Relaxed structures from a DFT study of an O vacancy near the interface of SiO2 on the polar faces of GaN

They can include metastable forms and reference structures, such as a clean host or a free molecule. Learned potentials proposed many of the starting structures, and made any amorphous part.

A periodic cell (Ga158H12N150O145Si66, charge +1, net moment 1 μB), relaxed in HSE06:
531
Lattice="11.0371 11.4701 0 -11.9201 11.4701 0 0.483 -0.349 25.1699" pbc="T T T"
N -3.02 7.211 0.469
N -9.193 8.856 0.455
N 2.302 8.857 0.455
N -3.469 18.686 0.503
N -6.9 11.124 0.604
N 4.588 11.122 0.627
N -2.099 4.199 0.705
N 3.217 5.739 0.725
N 0.122 6.491 0.73
N -6.079 8.016 0.703
N 5.402 8.015 0.704
N -2.549 15.661 0.708
N -5.684 16.352 0.739
N 2.77 17.208 0.739
N -0.332 17.954 0.739
N -0.772 9.573 0.833
N -3.769 10.355 0.841
N 7.71 10.351 0.847
N -10.028 11.946 0.825
N 5.801 16.361 0.77
N -1.219 21.046 0.831
N -1.179 1.201 0.913
N 1.002 3.478 0.853
N 1.445 11.939 0.868
N -1.614 12.667 0.92
N -4.733 13.399 0.896
N 6.749 13.403 0.919
N -7.821 14.189 0.945
N 0.561 14.946 0.87
N 3.661 14.201 0.996
Ga -1.231 7.744 1.246
Ga -7.416 9.359 1.224
Ga 4.071 9.355 1.238
Ga -3.468 5.451 1.264
Ga 1.881 7.07 1.28
Ga -4.284 8.548 1.313
Ga 7.191 8.548 1.333
Ga -10.461 10.107 1.321
Ga 1.024 10.097 1.33
Ga -3.92 16.91 1.259
Ga 1.427 18.536 1.286
Ga -1.675 19.215 1.26
Ga -2.51 2.448 1.446
Ga 2.76 3.997 1.436
Ga -0.358 4.75 1.372
Ga 4.993 6.202 1.379
Ga -5.174 11.587 1.381
Ga 6.313 11.588 1.401
Ga -8.209 12.359 1.36
Ga 3.273 12.361 1.375
Ga -2.956 13.91 1.439
Ga -0.81 16.214 1.378
Ga 4.544 17.679 1.389
Ga 0.558 1.709 1.491
Ga -2.036 10.895 1.49
Ga 9.442 10.897 1.494
Ga 0.115 13.18 1.513
Ga -6.055 14.659 1.517
Ga 5.431 14.663 1.546
Ga 2.312 15.471 1.461
N -1.237 7.778 3.239
N -7.399 9.322 3.223
N 4.085 9.321 3.238
N -0.338 4.729 3.326
N -3.427 5.503 3.259
N 4.975 6.257 3.32
N 1.891 7.048 3.258
N -4.298 8.536 3.271
N 7.18 8.538 3.286
N 1.015 10.073 3.294
N -5.182 11.595 3.341
N -8.253 12.364 3.333
N -0.785 16.197 3.334
N -3.875 16.972 3.256
N 4.532 17.728 3.328
N 1.447 18.518 3.267
N -1.681 19.249 3.25
N 0.57 21.546 3.281
N 0.575 1.68 3.413
N 2.759 3.98 3.369
N -2.074 10.849 3.415
N 9.405 10.848 3.418
N 6.302 11.593 3.361
N 3.232 12.365 3.353
N 0.133 13.154 3.434
N -2.984 13.916 3.39
N 8.5 13.915 3.396
N -6.066 14.665 3.432
N 2.317 15.451 3.391
N 5.418 14.666 3.457
Ga 0.111 6.527 3.906
Ga -2.979 7.267 3.936
Ga 5.407 8.047 3.931
Ga -6.075 8.053 3.92
Ga -9.142 8.819 3.935
Ga 2.342 8.812 3.936
Ga -0.75 9.542 3.94
Ga -0.335 17.997 3.913
Ga -3.424 18.733 3.942
Ga -1.19 21.013 3.948
Ga -1.2 1.172 4.02
Ga 0.993 3.475 3.997
Ga -2.11 4.246 3.966
Ga -5.17 5.002 3.989
Ga 3.206 5.771 3.957
Ga -3.858 10.318 3.959
Ga 7.627 10.315 3.978
Ga -6.946 11.082 3.959
Ga 4.536 11.082 3.977
Ga -10.019 11.85 3.965
Ga 1.465 11.853 3.973
Ga -1.647 12.647 4.014
Ga -4.745 13.375 4.004
Ga 6.741 13.375 4.02
Ga -7.846 14.153 4.003
Ga 3.635 14.154 4.021
Ga 0.55 14.952 4.01
Ga -2.56 15.718 3.966
Ga -5.616 16.468 3.982
Ga 2.764 17.242 3.969
N 0.991 3.458 5.929
N -2.11 4.242 5.916
N 3.215 5.761 5.907
N 0.115 6.522 5.881
N -2.979 7.279 5.904
N -6.065 8.046 5.895
N 5.418 8.04 5.907
N -9.137 8.82 5.898
N 2.343 8.81 5.899
N -0.747 9.552 5.897
N -3.861 10.325 5.916
N 7.625 10.315 5.934
N -6.945 11.087 5.923
N 4.535 11.086 5.949
N -10.032 11.844 5.915
N 1.452 11.856 5.931
N -4.762 13.387 5.941
N 0.555 14.939 5.943
N -2.561 15.72 5.918
N -5.628 16.47 5.933
N 5.856 16.468 5.937
N 2.78 17.222 5.917
N -0.325 17.992 5.887
N -3.426 18.744 5.908
N -1.183 21.02 5.902
N -1.652 12.64 5.959
N 9.834 12.626 5.965
N 6.723 13.385 5.957
N -7.851 14.16 5.952
N 3.633 14.161 5.974
Ga -0.333 4.731 6.534
Ga 1.887 7.024 6.526
Ga -1.213 7.784 6.542
Ga 1.01 10.072 6.538
Ga -2.083 10.826 6.516
Ga 9.406 10.813 6.544
Ga 0.134 13.148 6.545
Ga -3 13.929 6.528
Ga 8.493 13.917 6.535
Ga -0.783 16.203 6.535
Ga 1.455 18.5 6.512
Ga -1.662 19.256 6.545
Ga 0.585 1.663 6.555
Ga 2.745 3.988 6.56
Ga -3.429 5.505 6.582
Ga 4.97 6.263 6.585
Ga -4.305 8.549 6.554
Ga 7.178 8.54 6.581
Ga -7.377 9.309 6.57
Ga 4.103 9.296 6.571
Ga -5.18 11.602 6.562
Ga 6.313 11.597 6.574
Ga -8.279 12.361 6.555
Ga 3.208 12.37 6.577
Ga -6.075 14.686 6.561
Ga 5.41 14.685 6.577
Ga 2.31 15.453 6.587
Ga -3.882 16.98 6.6
Ga 4.536 17.738 6.579
Ga 0.564 21.544 6.571
N 1.481 18.493 8.443
N 0.599 1.643 8.503
N 2.72 4 8.498
N -0.331 4.71 8.479
N -3.44 5.504 8.54
N 1.893 7.023 8.467
N -1.22 7.796 8.52
N -4.299 8.56 8.521
N -7.361 9.31 8.548
N 4.112 9.287 8.549
N 1.013 10.076 8.503
N -2.068 10.825 8.467
N 9.424 10.794 8.494
N -5.17 11.613 8.523
N 6.323 11.604 8.533
N -8.284 12.365 8.506
N 0.136 13.144 8.497
N -3.024 13.935 8.455
N 8.477 13.914 8.459
N -6.088 14.698 8.511
N 5.401 14.697 8.533
N 2.292 15.447 8.543
N -0.785 16.178 8.48
N 4.546 17.733 8.546
N -1.673 19.254 8.505
N 0.565 21.544 8.547
N 4.968 6.256 8.556
N 7.183 8.545 8.552
N 3.202 12.374 8.555
N -3.907 16.979 8.569
Ga 9.821 12.628 9.005
Ga -1.681 12.659 8.989
Ga -0.293 17.98 9.011
Ga -2.1 4.209 9.116
Ga 0.137 6.491 9.063
Ga 2.313 8.78 9.135
Ga -0.739 9.586 9.13
Ga -3.823 10.344 9.146
Ga -6.944 11.128 9.125
Ga 4.557 11.093 9.094
Ga 1.414 11.852 9.143
Ga -4.772 13.424 9.135
Ga -7.877 14.188 9.076
Ga 3.638 14.201 9.15
Ga -2.561 15.695 9.128
Ga 1.883 20.25 9.133
Ga 0.981 3.428 9.167
Ga 3.194 5.756 9.205
Ga -3.001 7.279 9.158
Ga -6.031 8.022 9.199
Ga 5.45 8.003 9.22
Ga 7.669 10.329 9.172
Ga -10.018 11.85 9.218
Ga 6.728 13.419 9.151
Ga 0.526 14.922 9.189
Ga 2.772 17.226 9.19
Ga -3.423 18.745 9.224
Ga -1.182 21.001 9.203
Ga -5.67 16.445 9.264
Ga 5.842 16.457 9.251
N 9.791 12.631 10.88
N -1.721 12.682 10.863
N -0.227 17.978 10.879
N -2.108 4.191 11.033
N 0.126 6.503 10.983
N -7.932 14.215 10.962
N 0.927 3.371 11.14
N 3.176 5.762 11.137
N 2.335 8.784 11.08
N -3.75 10.376 11.094
N 7.729 10.361 11.123
N -6.949 11.14 11.116
N 4.532 11.096 11.095
N -4.809 13.436 11.091
N 6.698 13.431 11.093
N 3.615 14.175 11.109
N -2.574 15.688 11.062
N 2.796 17.191 11.116
N 1.927 20.242 11.079
N -2.989 7.299 11.156
N 5.464 8.025 11.246
N -6.002 8.05 11.225
N -0.686 9.574 11.184
N 1.408 11.849 11.169
N 0.459 14.886 11.205
N 5.84 16.458 11.241
N -3.429 18.734 11.22
N -1.14 20.941 11.249
N -9.982 11.845 11.262
N -5.722 16.418 11.291
Ga -1.184 7.76 11.416
Ga 3.197 12.391 11.441
Ga -7.366 9.33 11.459
Ga 4.096 9.292 11.474
Ga -1.966 10.953 11.634
Ga -0.823 16.299 11.611
Ga 0.446 1.546 11.685
Ga -0.355 4.722 11.656
Ga 9.539 10.899 11.668
Ga -5.134 11.635 11.681
Ga 6.354 11.639 11.684
Ga -0.038 13.05 11.677
Ga -3.015 13.909 11.66
Ga 8.501 13.88 11.655
Ga -1.579 19.053 11.679
Ga 2.691 3.968 11.8
Ga -3.387 5.453 11.77
Ga 1.843 6.993 11.839
Ga -8.187 12.504 11.754
Ga -6.223 14.578 11.759
Ga -3.911 16.906 11.813
Ga 1.456 18.444 11.777
Ga -4.229 8.639 11.875
Ga 7.245 8.626 11.91
Ga 1.099 10.045 11.904
Ga 5.38 14.651 11.86
Ga 2.273 15.44 11.852
Ga 4.498 17.715 11.926
Ga 0.649 21.486 11.896
Ga 4.877 6.247 11.995
O -0.899 11.848 13.13
O -1.287 17.475 13.08
O 10.618 11.842 13.152
H 2.694 3.907 13.33
H 1.632 7.074 13.349
O -7.129 13.483 13.257
H 1.232 18.384 13.289
O -0.326 5.167 13.401
O -5.2 11.42 13.444
O 6.222 11.464 13.444
O -2.875 13.541 13.429
O 8.678 13.578 13.436
H 2.167 15.371 13.374
O -2.993 5.345 13.515
O -10.007 9.728 13.638
O 1.656 9.958 13.627
O 5.091 14.386 13.628
O -3.692 16.651 13.594
O -4.057 9.011 13.654
O 7.298 9.031 13.692
O 4.742 6.34 13.826
O 4.372 17.731 13.755
Si 9.496 12.445 14.225
Si -2.005 12.456 14.226
Si -1.611 5.333 14.325
Si -2.292 17.013 14.285
Si -4.339 10.44 14.369
Si 7.092 10.488 14.379
O 8.579 11.161 14.621
O -2.891 11.167 14.687
O -8.225 8.057 14.807
O 3.226 8.168 14.856
Si -9.07 9.436 14.89
Si 2.553 9.64 14.919
O -7.918 10.593 14.909
Si -7.065 13.87 14.865
O -5.962 15.084 14.883
O 3.721 10.774 14.963
Si 3.481 18.082 15.037
Si 4.646 14.289 15.148
O -1.682 15.768 15.095
Si 3.894 6.718 15.151
O -1.516 6.752 15.183
O 3.034 14.433 15.339
O 2.295 16.991 15.291
O -2.367 18.306 15.258
O -1.602 4.166 15.439
O 2.779 5.54 15.433
O -1.223 13.181 15.439
O -8.491 14.415 15.401
O -0.807 1.63 15.507
O -5.299 10.307 15.685
O 0.921 3.584 15.83
O 6.232 10.483 15.759
O -6.638 12.626 15.822
O -3.925 6.121 15.887
O 5.074 12.897 15.855
Si 2.451 4.071 16.044
Si -6.746 11.005 15.952
Si 4.848 11.292 16.014
Si 2.077 15.551 16.011
O 5.271 15.587 15.981
O -4.675 17.413 15.972
Si -0.59 3.12 16.116
Si -1.024 14.667 16.069
O 0.555 15.019 16.071
Si -5.246 15.874 16.112
Si -2.626 7.037 16.303
O 1.753 9.734 16.305
O 1.134 20.871 16.256
Si -3.471 18.441 16.42
O -6.662 6.696 16.45
O -2.878 8.612 16.547
Si -4.525 4.838 16.647
O 4.721 6.876 16.577
O -4.074 14.909 16.634
O 8.21 8.561 16.693
O -0.723 10.14 16.789
O -1.356 21.306 16.848
O -3.592 3.661 17.176
O -6.383 15.987 17.265
Si -2.174 9.809 17.395
O -7.212 10.415 17.407
Si 9.094 9.657 17.514
Si 0.702 9.781 17.489
O 4.332 10.947 17.509
O -3.131 11.093 17.54
O 2.575 15.755 17.514
Si 0.113 20.975 17.476
O 2.619 4.106 17.64
O -1.722 14.656 17.552
O -1.059 3.086 17.689
O -2.248 6.435 17.78
O 8.263 11.031 17.76
O -2.897 17.886 17.828
Si 5.2 5.991 17.87
Si -6.24 6.823 17.994
Si -3.294 14.658 18.028
O -4.788 5.799 18.193
O 0.591 8.336 18.222
Si -2.538 3.203 18.332
O 0.109 19.558 18.289
O -5.82 8.321 18.38
O -10.418 10.704 18.451
O 1.114 10.925 18.569
O 6.541 6.454 18.693
Si -6.427 9.835 18.706
O -3.836 13.284 18.689
O -1.885 9.374 18.934
Si -3.886 11.688 18.856
Si 2.538 16.463 18.936
Si 2.664 4.977 18.985
Si -3.152 5.922 18.999
O 4.016 5.876 18.957
O -5.316 10.962 18.984
O 8.039 13.317 19.026
O 3.757 17.573 18.979
O -2.449 20.649 19.018
O 1.392 5.972 19.083
Si 4.536 11.284 19.075
Si 7.675 11.743 19.111
O -3.67 15.815 19.108
Si -3.859 17.43 19.054
O 1.15 17.247 19.179
O 6.105 11.56 19.285
O -2.72 4.43 19.407
O 3.751 12.677 19.38
Si 0.921 7.441 19.53
Si 0.512 18.679 19.592
Si -10.513 11.327 19.946
O 2.794 15.245 19.943
O 1.835 1.416 19.999
O -7.326 9.576 20.009
O 4.046 10.011 19.981
Si 0.918 11.489 20.082
O 2.647 3.956 20.215
O -3.132 11.276 20.229
O 1.351 13.045 20.231
O -3.069 6.891 20.261
O 2.119 8.18 20.311
Si -1.895 10.259 20.303
Si 2.862 13.671 20.307
Si 9.629 10.073 20.368
O 10.928 11.029 20.438
O 8.368 11.078 20.417
O -3.386 18.113 20.431
O 1.655 19.474 20.383
O -0.402 7.221 20.475
O -0.609 11.204 20.509
O -0.756 18.381 20.564
Si 2.518 2.549 20.999
Si -8.578 9.264 20.981
Si 2.884 9.444 20.974
O -9.523 10.567 20.966
O 1.843 10.674 21.119
Si -1.826 7.498 21.183
Si -2.161 18.763 21.267
O -2.021 9.088 21.402
O -7.873 13.642 21.469
O -2.254 20.37 21.463
O 3.578 13.741 21.741
O -6.584 11.482 22.312
O 4.916 11.532 22.366
O -8.24 8.871 22.514
O 3.256 8.946 22.48
O -1.961 6.782 22.644
Si -7.098 12.944 22.706
O -2.304 18.181 22.794
Si 4.414 12.965 22.859
O -5.76 8.963 23.437
O 5.73 8.962 23.437
O 4.919 4.489 23.503
O -0.468 4.692 23.537
O 1.143 7.652 23.515
O -5.898 13.708 23.498
O 4.48 15.947 23.529
O 0.654 19.116 23.549
O -1.671 2.278 23.602
O 2.333 5.032 23.572
O -2.128 13.701 23.626
O 5.623 13.715 23.638
O -3.567 15.865 23.643
O -0.869 16.069 23.555
O 1.886 16.51 23.58
O 1.095 1.174 23.735
O -3.122 4.453 23.655
O -4.537 6.571 23.651
O 6.965 6.572 23.666
O 4.264 6.921 23.819
O -3.155 8.64 23.806
O 8.338 8.642 23.798
Si 2.309 8.703 23.797
Ga -5.891 10.713 23.774
O -1.574 10.656 23.845
Ga 5.598 10.7 23.805
O 9.896 10.668 23.834
O -4.141 11.221 23.809
O 7.339 11.226 23.829
O -8.265 12.551 23.846
O 0.685 12.651 23.754
O 3.821 18.376 23.832
Si 1.829 20.158 23.817
Ga 0.788 5.909 23.946
Si -2.977 7.047 23.887
O -9.827 10.2 23.859
O 1.659 10.199 23.896
Ga -5.327 15.451 23.945
Si -3.401 18.526 23.93
O 3.263 12.511 23.977
Ga 6.16 15.49 23.999
Ga 0.321 17.359 23.95
Ga -0.649 0.908 24.111
Si -1.689 3.807 24.053
Si 3.779 5.388 24.103
Si -5.763 7.562 24.108
Si 5.729 7.559 24.105
Ga -1.061 12.364 24.117
Si -2.134 15.238 24.054
Si 3.331 16.848 24.115
Si -3.042 10.168 24.242
Si 8.438 10.167 24.249
Si -9.61 11.754 24.233
Si 1.879 11.749 24.278
H 1.499 3.075 25.002
H -0.34 9.351 24.989
H -4.27 13.012 25.042
H 1.058 14.543 25.019
H -0.793 20.815 24.986
H 7.187 13.023 25.065
H -7.272 13.846 25.098
H 4.224 13.873 25.153
